Relaxed structures: amorphous As46Se54

A learned potential made each cell by melting and quenching, and DFT then relaxed it at 0 K.

A cell of the glass, with its volume free (As46Se54), relaxed in r2SCAN+rVV10:
100
Lattice="14.1823 0 0 0 14.1823 0 0 0 14.1823" pbc="T T T"
As 6.913 9.594 0.019
Se 9.058 6.689 0.135
As 6.953 2.012 0.263
As 13.682 12.141 0.31
Se 11.386 12.894 0.41
As 1.747 0.627 0.624
Se 11.803 9.142 0.641
As 10.897 3.333 0.979
Se 3.269 8.053 1.069
As 10.176 10.893 1.123
As 13.63 10.131 1.821
As 9.798 5.369 2.008
As 2.575 5.919 2.065
Se 0.746 13.249 2.106
Se 8.55 13.855 2.122
As 3.52 1.5 2.18
Se 6.772 10.513 2.219
Se 0.198 6.163 2.341
Se 4.715 13.632 2.618
Se 7.765 4.245 2.735
Se 12.279 3.169 2.971
As 6.127 8.28 3.038
As 3.763 8.958 3.282
As 6.687 0.684 3.359
Se 12.207 10.855 3.622
Se 1.734 1.715 3.814
As 10.261 2.211 3.875
As 9.397 12.931 4.21
Se 4.784 3.667 4.307
Se 3.235 6.925 4.391
Se 11.862 7.058 4.423
As 0.125 7.024 4.571
Se 11.167 0.285 4.931
As 8.054 4.851 5.069
As 13.667 12.252 5.101
As 8.895 7.679 5.248
Se 1.193 10.498 5.252
Se 6.616 8.477 5.381
Se 7.39 13.687 5.36
As 2.974 2.746 5.608
Se 10.073 3.699 5.761
Se 9.825 9.788 5.861
Se 0.351 5.05 5.989
As 6.359 3.299 6.123
As 12 8.802 6.115
Se 4.358 0.916 6.419
Se 0.549 0.59 6.799
As 3.846 9.34 6.935
As 2.655 13.426 6.889
Se 12.175 12.015 7.049
Se 5.034 11.472 7.182
As 1.957 6.232 7.353
Se 9.168 6.593 7.433
Se 5.478 5.053 7.579
As 1.567 10.126 7.605
As 11.459 7.17 7.934
As 9.547 1.088 8.095
Se 0.562 8.054 8.241
Se 8.508 11.763 8.419
As 6.775 8.665 8.718
Se 8.444 3.118 8.804
Se 6.275 0.267 8.883
Se 4.394 8.274 9.012
Se 11.732 1.598 9.103
As 2.814 2.973 9.074
As 13.431 12.074 9.139
As 0.317 0.218 9.167
As 6.342 11.083 9.203
Se 2.557 13.37 9.297
Se 1.67 5.059 9.45
Se 11.114 8.964 9.501
As 4.966 4.089 9.713
As 8.422 13.745 9.797
As 6.649 2.259 10.181
Se 11.474 12.374 10.534
Se 10.232 5.578 10.752
As 7.849 5.885 10.829
Se 7.419 8.239 11.007
As 11.263 0.511 11.194
Se 13.372 6.59 11.218
Se 2.314 2.32 11.36
As 11.205 7.662 11.531
As 2.342 10.28 11.553
As 14.154 2.931 11.663
Se 2.579 7.884 11.837
As 4.964 0.582 12.146
Se 0.02 10.163 12.068
Se 13.354 0.781 12.408
Se 5.485 10.99 12.748
As 0.448 7.764 12.946
Se 8.445 3.272 12.967
Se 2.821 13.364 13.084
As 7.335 5.394 13.25
Se 8.901 10.65 13.266
Se 6.921 14.044 13.306
Se 4.808 2.618 13.417
Se 1.817 5.325 13.628
Se 12.222 4.762 13.74
As 3.34 11.028 13.789
As 0.187 3.646 14.047

A cell of the glass, with its volume free (As46Se54), relaxed in r2SCAN+rVV10:
100
Lattice="14.1799 0 0 0 14.1799 0 0 0 14.1799" pbc="T T T"
As 3.512 6.503 0.285
As 5.503 9.677 0.93
As 10.75 8.431 0.957
Se 13.691 12.697 0.991
As 10.559 2.065 1.097
Se 2.202 1.627 1.211
Se 7.008 2.669 1.201
Se 3.003 12.915 1.255
As 2.131 8.124 1.556
As 7.306 0.373 1.744
As 11.658 11.695 1.916
Se 7.645 5.774 2.262
Se 9.623 0.4 2.543
Se 12.547 2.156 2.52
As 1.173 11.879 2.523
Se 4.016 9.08 2.707
As 8.558 3.588 2.818
Se 12.637 9.691 2.927
Se 2.23 5.114 2.961
Se 8.147 8.801 2.977
Se 8.444 11.149 2.952
As 1.51 2.824 3.221
As 13.007 4.52 3.205
As 4.538 4.397 3.441
Se 10.943 5.644 3.653
Se 6.565 0.493 4.018
As 0.664 13.857 4.039
Se 3.631 2.26 4.215
As 6.977 2.788 4.668
As 6.657 8.892 4.868
Se 12.68 13.164 4.863
As 11.395 9.611 5.023
As 9.599 11.46 5.015
As 3.259 11.626 4.963
Se 4.582 5.989 5.274
Se 13.752 7.612 5.394
As 6.956 6.419 5.462
As 13.248 3.991 5.65
As 13.386 10.976 5.701
As 11.982 6.169 5.876
Se 2.423 9.548 5.897
Se 1.923 13.321 6.025
Se 5.314 11.96 6.212
As 1.241 5.018 6.334
Se 10.414 1.693 6.367
Se 8.173 10.056 6.406
As 5.037 0.119 6.848
As 8.192 2.431 6.894
As 2.054 2.784 7.117
Se 7.475 0.145 7.309
As 4.265 8.86 7.352
Se 4.366 3.333 7.647
Se 6.827 6.557 7.86
As 9.066 7.476 8.095
Se 13.21 11.354 8.081
As 11.594 2.512 8.384
As 14.118 9.151 8.511
Se 13.264 0.709 8.574
Se 0.915 4.273 8.614
Se 3.058 7.297 8.745
As 12.21 6.081 8.967
Se 4.1 10.559 9.047
Se 3.877 14.016 8.958
Se 9.875 5.495 9.226
As 9.042 10.974 9.185
Se 11.935 8.447 9.34
As 4.224 2.113 9.732
As 7.005 12.311 9.839
Se 6.624 1.989 9.945
Se 10.057 1.733 10.098
Se 8.474 8.781 10.07
As 3.061 8.936 10.547
Se 0.752 9.624 10.734
Se 10.394 12.037 10.891
As 13.258 14.165 10.855
Se 12.91 5.213 11.124
As 8.509 13.41 11.55
As 6.203 10.823 11.672
As 11.81 1.832 11.761
Se 1.143 0.886 11.941
Se 5.157 4.699 11.965
Se 3.999 11.967 11.976
As 6.639 2.797 12.178
As 1.854 4.026 12.28
As 11.202 6.525 12.26
Se 2.045 6.464 12.562
Se 4.788 1.421 13.02
Se 10.027 4.641 13.297
Se 7.524 12.02 13.297
Se 10.996 0.386 13.535
Se 5.322 7.877 13.585
Se 8.817 8.065 13.602
As 3.837 3.553 13.773
Se 0.08 3.972 13.907
As 8.015 5.835 13.924
Se 1.62 9.689 13.991
As 0.101 1.572 14.092
Se 12.594 7.225 14.091
Se 10.98 10.565 14.051
As 3.595 11.009 14.114

A cell of the glass, with its volume free (As46Se54), relaxed in r2SCAN+rVV10:
100
Lattice="14.3994 0 0 0 14.3994 0 0 0 14.3994" pbc="T T T"
Se 11.022 0.264 0.504
As 10.352 2.608 0.71
As 14.112 7.106 0.685
Se 8.888 5.473 0.912
Se 6.527 13.865 1.282
Se 0.787 3.702 1.703
Se 4.174 6.71 1.702
Se 10.266 11.198 1.814
Se 2.469 9.901 1.948
As 4.755 9.033 2.098
Se 1.827 13.434 2.087
Se 6.117 3.59 2.155
As 8.055 10.503 2.372
As 9.65 14.337 2.467
As 13.765 1.982 2.666
As 12.059 4.903 2.938
Se 13.056 7.113 2.861
Se 13.366 11.17 2.871
As 5.479 12.474 2.934
Se 9.693 2.321 3.023
As 5.902 5.756 3.133
Se 8.259 8.339 3.453
As 2.465 11.66 3.608
As 1.226 0.631 3.801
As 11.277 11.407 3.994
Se 7.455 11.933 4.19
Se 11.186 13.841 4.259
Se 13.262 3.459 4.534
As 10.441 8.001 4.504
Se 10.431 5.592 4.599
As 4.468 13.916 4.793
Se 5.903 1.427 4.858
As 3.876 2.808 4.91
Se 1.248 8.002 4.902
As 0.32 11.265 4.862
Se 4.782 5.021 5.194
Se 4.519 9.286 5.435
As 14.242 13.64 5.402
As 13.746 7.311 6.204
As 6.279 7.815 6.388
Se 5.291 12.577 6.661
As 1.085 1.87 6.759
Se 7.774 4.908 6.766
Se 9.78 7.959 6.84
As 2.747 8.368 6.75
As 8.032 9.612 6.754
Se 9.563 1.27 6.991
Se 1.525 13.944 7.134
Se 3.305 2.728 7.272
Se 12.978 9.255 7.383
As 8.8 13.45 7.473
As 0.726 5.747 7.615
Se 2.118 10.574 7.584
As 13.1 4.282 7.911
As 6.58 3.224 8.038
As 9.795 4.448 8.02
As 6.444 14.23 7.982
Se 14.237 2.32 8.746
Se 5.58 7.786 8.67
As 8.761 2.398 8.972
As 0.279 9.774 8.979
Se 7.942 9.834 9.153
As 4.411 5.742 9.361
As 10.096 10.875 9.367
Se 13.752 11.882 9.603
Se 9.641 13.23 9.712
As 3.999 12.252 9.752
As 9.344 6.069 9.873
Se 11.568 7.029 9.905
Se 0.628 6.258 9.964
Se 6.282 13.043 10.069
Se 6.216 4.351 10.165
As 12.945 5.085 10.305
As 2.907 8.751 10.706
As 4.21 1.09 10.864
Se 2.603 2.879 10.919
Se 4.719 10.315 10.99
Se 2.813 13.599 11.418
Se 4.208 6.859 11.523
Se 9.559 4.594 11.79
As 10.144 10.137 11.775
As 13.729 11.534 12.025
As 13.873 9.031 12.094
Se 7.454 7.333 12.426
Se 8.106 11.074 12.65
Se 11.455 11.974 12.615
Se 1.797 9.244 12.791
As 3.533 3.933 12.885
As 5.116 1.33 13.247
Se 1.647 5.356 13.202
As 9.602 6.532 13.248
As 0.002 3.733 13.825
Se 12.757 5.53 13.848
Se 5.04 13.412 13.832
Se 8.242 2.084 14.036
As 7.512 9.134 14.019
Se 5.179 9.744 14.191
Se 12.951 9.095 14.326
Se 3.149 2.097 14.395
As 7.07 4.174 14.384

A cell of the glass, with its volume free (As46Se54), relaxed in r2SCAN+rVV10:
100
Lattice="14.2397 0 0 0 14.2397 0 0 0 14.2397" pbc="T T T"
As 12.789 5.952 0.537
Se 11.661 10.523 0.496
Se 9.061 1.178 0.601
As 0.176 0.052 0.682
As 3.576 10.908 0.985
Se 2.999 6.554 1.075
Se 8.256 10.856 1.184
As 10.704 13.803 1.245
As 10.73 7.081 1.406
Se 1.307 10.171 1.358
Se 6.451 5.046 1.54
As 14.025 2.276 1.741
As 6.633 7.335 2.115
As 8.223 2.291 2.596
As 5.968 1.163 2.675
As 4.407 4.309 2.677
As 4.229 7.87 2.715
Se 3.52 12.305 2.947
Se 10.063 5.303 2.995
Se 1.706 2.134 3.247
Se 13.06 9.478 3.263
As 1.366 11.24 3.527
Se 0.377 6.145 3.727
Se 13.281 13.939 3.69
Se 8.865 8.86 4.093
Se 10.371 11.889 4.138
Se 6.822 13.743 4.193
Se 4.199 6.061 4.337
Se 5.225 2.743 4.369
As 7.184 7.051 4.524
As 8.806 0.82 4.557
As 11.221 6.388 4.815
Se 2.123 9.276 4.846
As 13.105 4.796 5.046
As 0.002 8.191 4.972
As 0.562 1.066 5.068
As 11.568 10.016 5.123
As 7.442 10.462 5.177
Se 5.727 8.746 5.52
As 11.718 13.415 5.472
Se 2.351 13.8 5.721
Se 7.97 2.554 6.047
Se 12.979 11.554 6.439
Se 9.987 5.453 6.679
Se 1.993 3.465 7.108
Se 13.719 5.694 7.207
Se 8.623 10.543 7.304
Se 12.755 2.025 7.43
Se 5.365 4.715 7.511
Se 5.436 12.52 7.668
As 1.173 13.171 7.776
As 9.412 2.095 7.948
Se 2.119 10.936 7.97
As 4.094 2.699 8.094
Se 8.841 14.025 8.117
Se 11.211 8.5 8.233
As 11.604 6.105 8.33
Se 3.215 7.658 8.399
As 13.505 9.161 8.464
As 0.661 2.063 8.579
As 6.67 10.701 8.654
As 11.149 13.576 8.823
As 4.743 6.06 9.41
As 3.846 11.87 9.385
As 11.831 2.901 9.499
Se 6.88 7.243 9.495
Se 2.662 13.956 9.544
As 7.992 3.507 9.593
As 13.274 11.334 9.79
Se 10.886 11.543 10.099
Se 14.009 7.549 10.169
Se 6.567 1.711 10.282
Se 3.258 3.24 10.308
Se 14.077 3.467 10.33
As 2.053 8.271 10.47
Se 7.562 11.929 10.536
Se 11.315 0.834 10.686
As 5.889 8.72 11.112
As 5.372 3.484 11.45
Se 9.148 3.52 11.731
As 7.945 9.947 11.846
As 10.24 5.685 11.913
Se 2.48 6.383 11.906
Se 13.966 10.806 11.999
As 4.493 13.553 12.348
As 12.193 9.329 12.701
As 1.326 1.254 13.022
Se 12.031 4.54 13.007
Se 5.875 7.229 13.024
Se 2.813 12.016 13.166
As 3.576 7.886 13.423
Se 4.816 2.829 13.686
Se 6.413 13.078 13.738
Se 12.306 0.156 13.752
Se 9.21 6.822 13.846
As 6.517 10.678 13.804
Se 13.782 7.908 13.853
As 9.881 11.938 13.997
As 3.569 0.804 14.063
Se 1.038 3.356 14.209

A cell of the glass, with its volume free (As46Se54), relaxed in r2SCAN+rVV10:
100
Lattice="14.2205 0 0 0 14.2205 0 0 0 14.2205" pbc="T T T"
Se 3.585 3.507 0.005
As 4.147 10.468 0.025
As 9.362 6.194 0.099
As 0.443 9.209 0.055
As 5.831 4.761 0.257
Se 0.101 4.701 0.454
Se 6.571 8.128 0.504
Se 10.411 1.065 0.629
Se 2.443 0.215 0.692
Se 2.921 6.816 0.743
Se 7.92 12.835 1.116
As 8.822 8.312 1.426
Se 13.632 13.5 1.392
As 4.299 1.525 1.463
As 5.583 13.165 1.574
As 0.562 1.362 1.726
As 2.177 4.722 1.677
As 8.294 3.112 1.9
Se 10.12 4.786 1.872
Se 4.786 10.998 2.342
Se 12.068 8.326 2.404
As 13.947 9.842 2.368
As 11.724 0.148 2.529
As 3.318 8.379 2.499
Se 6.284 4.432 2.562
Se 10.928 12.09 2.646
As 8.64 12.3 3.346
Se 8.358 7.256 3.552
Se 3.48 2.072 3.679
As 2.313 12.172 3.846
Se 0.539 6.383 3.889
As 1.297 8.65 3.94
As 8.939 0.455 4.028
Se 6.667 1.2 4.011
Se 4.57 7.166 4.103
As 6.508 8.678 4.225
As 12.432 6.873 4.269
As 3.335 0.003 4.949
Se 5.669 13.486 5.031
Se 12.287 3.223 5.194
Se 0.395 12.343 5.4
Se 3.628 11.062 5.569
Se 9.1 3.734 5.675
Se 0.204 2.937 6.117
Se 12.882 8.439 6.078
As 10.635 9.305 6.071
Se 5.871 4.79 6.212
Se 9.439 0.237 6.367
Se 6.682 8.635 6.601
Se 2.597 5.754 6.746
Se 11.275 11.498 6.746
As 8.961 12.163 6.775
As 7.174 2.935 6.923
As 1.56 10.901 6.95
As 10.915 3.115 7.178
As 8.387 6.956 7.156
As 0.355 5.108 7.313
Se 3.431 2.309 7.619
Se 11.503 5.329 8.012
As 4.215 4.548 8.076
Se 9.81 8.615 8.253
As 0.861 0.097 8.442
Se 2.055 12.259 8.882
Se 6.193 12.196 8.979
As 4.999 1.211 9.117
Se 0.499 7.515 9.132
Se 12.801 13.868 9.101
As 8.019 3.711 9.199
Se 7.553 6.102 9.256
As 8.624 12.287 9.258
As 0.321 3.6 9.457
As 6.208 9.877 9.549
Se 8.823 0.417 9.567
Se 3.799 9.663 9.686
As 4.166 7.275 9.778
Se 12.61 10.285 9.755
Se 6.012 3.027 10.388
As 11.015 5.048 10.362
Se 2.315 4.358 10.557
As 1.344 1.043 10.667
As 1.975 6.764 10.867
As 13.239 8.291 10.912
Se 3.625 0.518 11.022
As 10.86 7.428 11.045
Se 13.269 4.741 11.253
As 14.087 11.265 11.408
Se 11.247 1.927 11.489
As 13.062 13.568 11.501
Se 10.828 12.547 11.818
As 9.515 0.315 11.949
Se 6.789 10.206 11.88
Se 4.924 6.923 12.08
As 7.138 7.882 12.382
Se 11.486 6.765 13.353
Se 12.859 10.602 13.443
Se 4.913 12.683 13.529
As 11.654 2.838 13.72
As 14.191 2.447 13.776
Se 7.446 3.002 13.858
Se 1.859 11.173 14.151

A cell of the glass, with its volume free (As46Se54), relaxed in r2SCAN+rVV10:
100
Lattice="14.2693 0 0 0 14.2693 0 0 0 14.2693" pbc="T T T"
As 0.721 8.52 0.018
Se 4.712 1.877 0.267
Se 7.954 13.768 0.58
Se 12.645 8.223 0.717
Se 1.06 10.822 0.723
As 0.759 2.343 0.82
As 6.78 3 0.818
Se 11.344 13.599 0.828
Se 9.637 7.09 1.107
Se 3.435 13.069 1.494
Se 1.399 7.248 2.017
As 4.59 8.044 2.174
Se 6.887 8.859 2.213
As 4.897 0.589 2.311
As 9.523 13.744 2.443
As 12.288 10.959 2.533
Se 13.51 1.704 2.596
Se 9.176 1.852 2.736
As 4.041 4.42 2.726
As 7.983 6.812 2.829
As 13.414 7.456 2.863
Se 9.926 10.374 2.924
As 0.09 13.714 2.866
As 2.645 1.405 3.105
Se 6.181 3.337 3.142
Se 3.62 9.905 3.324
Se 11.266 4.356 3.476
Se 6.336 12.102 3.859
As 4.928 6.344 4.016
Se 13.503 9.561 4.078
Se 12.446 12.855 4.111
Se 2.885 3.347 4.547
Se 1.721 14.087 4.65
As 10.412 2.487 4.731
As 13.28 4.731 4.743
Se 9.333 7.23 4.812
As 5.512 10.059 4.827
As 10.183 9.452 5.107
Se 3.077 7.014 5.341
As 7.771 12.547 5.729
Se 8.484 3.524 5.778
Se 5.016 0.278 6.056
Se 12.87 6.681 6.205
Se 8.295 10.305 6.436
Se 12.889 3.229 6.618
Se 4.378 10.998 6.79
As 4.188 5.855 7.124
Se 6.092 7.369 7.087
As 5.88 12.749 7.382
As 13.912 11.321 7.525
Se 10.119 0.007 7.554
Se 13.334 13.654 7.716
As 4.714 1.817 7.91
As 2.296 1.181 7.951
As 13.244 5.186 8.037
As 8.036 1.095 8.107
As 9.085 3.351 8.124
Se 12.015 9.995 8.251
Se 2.651 7.021 8.61
Se 1.551 3.254 8.913
As 7.465 6.638 8.904
Se 7.032 4.264 8.99
Se 11.152 5.889 9.087
As 11.667 14.024 9.413
As 13.694 8.722 9.531
As 4.358 8.575 9.624
Se 0.823 10.725 9.555
Se 8.398 11.582 9.769
As 5.048 0.476 9.998
Se 12.472 1.973 9.971
Se 1.895 0.066 10.094
As 9.35 9.409 10.334
Se 7.481 0.63 10.408
Se 5.914 7.108 10.743
As 10.35 2.665 10.944
Se 0.412 5.427 11.046
As 2.02 2.282 11.101
Se 4.458 2.53 11.146
As 2.822 5.759 11.142
Se 5.073 11.167 11.21
As 11.327 4.987 11.33
As 2.632 8.24 11.402
As 11.248 10.585 11.434
Se 12.688 8.633 11.722
Se 9.28 6.14 11.919
As 7.345 11.721 11.924
As 8.146 9.414 12.545
As 2.083 11.491 12.921
Se 10.574 2.006 13.252
As 9.81 13.953 13.264
As 0.487 5.652 13.475
Se 3.871 8.343 13.47
As 4.384 10.719 13.484
Se 0.495 0.353 13.649
Se 2.751 4.9 13.58
Se 10.094 10.449 13.562
As 2.787 13.807 13.554
As 8.945 5.153 14.107
Se 13.339 3.874 14.237
Se 6.499 5.246 14.166
